Relaxed point defects in Tl2HfSeS2 (P21/m)

Each is one defect in a periodic cell, named by the atoms that it adds and removes. Nearby atoms may have rearranged, and its site needn't be the most stable one. Unless it was free, the lattice is the bulk crystal's, which may come from another functional.

One Se vacancy (Hf12S24Se11Tl24), relaxed in r2SCAN+rVV10:
71
Lattice="-6.3426 0 -10.4557 14.2966 -11.2746 10.5246 -14.2966 -11.2746 -10.5246" pbc="T T T"
S -17.458 -10.335 -18.066
Tl -15.542 -10.335 -15.702
Se -12.772 -14.182 -13.766
Se -12.759 -10.335 -13.767
Se -12.772 -6.489 -13.766
Hf -10.716 -14.11 -12.167
Tl -14.494 -12.264 -12.153
Hf -10.682 -10.335 -12.177
Hf -10.716 -6.56 -12.167
S -11.758 -12.213 -10.711
S -11.758 -8.457 -10.711
S -8.885 -17.867 -10.262
S -8.891 -14.095 -10.297
S -8.876 -10.335 -10.296
S -8.891 -6.575 -10.297
Tl -6.094 -14.048 -8.925
Tl -6.094 -6.622 -8.925
Tl -5.934 -21.61 -8.767
Tl -6.062 -17.855 -8.839
Hf -9.934 -15.942 -8.836
Hf -9.929 -12.209 -8.84
Tl -6.077 -10.335 -8.839
Hf -9.929 -8.461 -8.84
Tl -6.062 -2.815 -8.839
S -3.185 -17.866 -7.564
S -3.185 -2.804 -7.564
S -3.203 -14.111 -7.547
S -3.168 -10.335 -7.52
S -3.203 -6.559 -7.547
Se -7.861 -15.95 -7.252
Se -7.869 -12.213 -7.24
Se -7.869 -8.457 -7.24
Tl -5.066 -16.111 -5.313
Tl -5.078 -12.258 -5.271
Tl -5.078 -8.412 -5.271
Tl -5.066 -4.559 -5.313
Tl -1.266 -17.867 -5.183
Tl -1.264 -14.141 -5.175
Tl -1.264 -6.529 -5.175
Tl -1.266 -2.803 -5.183
Tl -1.168 -10.335 -5.114
Se 1.518 -13.969 -3.204
Se 1.518 -6.701 -3.204
S -3.176 -19.772 -2.881
S -3.17 -16.014 -2.892
S -3.15 -12.235 -2.899
S -3.15 -8.435 -2.899
S -3.17 -4.656 -2.892
Tl -0.138 -11.991 -1.74
Tl -0.138 -8.679 -1.74
Tl -0.197 -19.681 -1.629
Tl -0.306 -15.868 -1.577
Hf 3.61 -14.069 -1.6
Hf 3.61 -6.601 -1.6
Tl -0.306 -4.802 -1.577
Hf 3.896 -10.335 -1.362
S 2.532 -15.951 -0.173
S 2.559 -12.148 -0.164
S 2.559 -8.523 -0.164
S 2.532 -4.719 -0.173
S 5.412 -14.077 0.262
S 5.558 -10.335 0.352
Hf 4.363 -16.003 1.689
Hf 4.344 -12.256 1.773
Hf 4.344 -8.414 1.773
Se 6.436 -15.995 3.272
Se 6.421 -12.225 3.331
Se 6.421 -8.445 3.331
Tl 9.076 -11.996 5.427
Tl 9.076 -8.674 5.427
S 11.121 -12.173 7.643
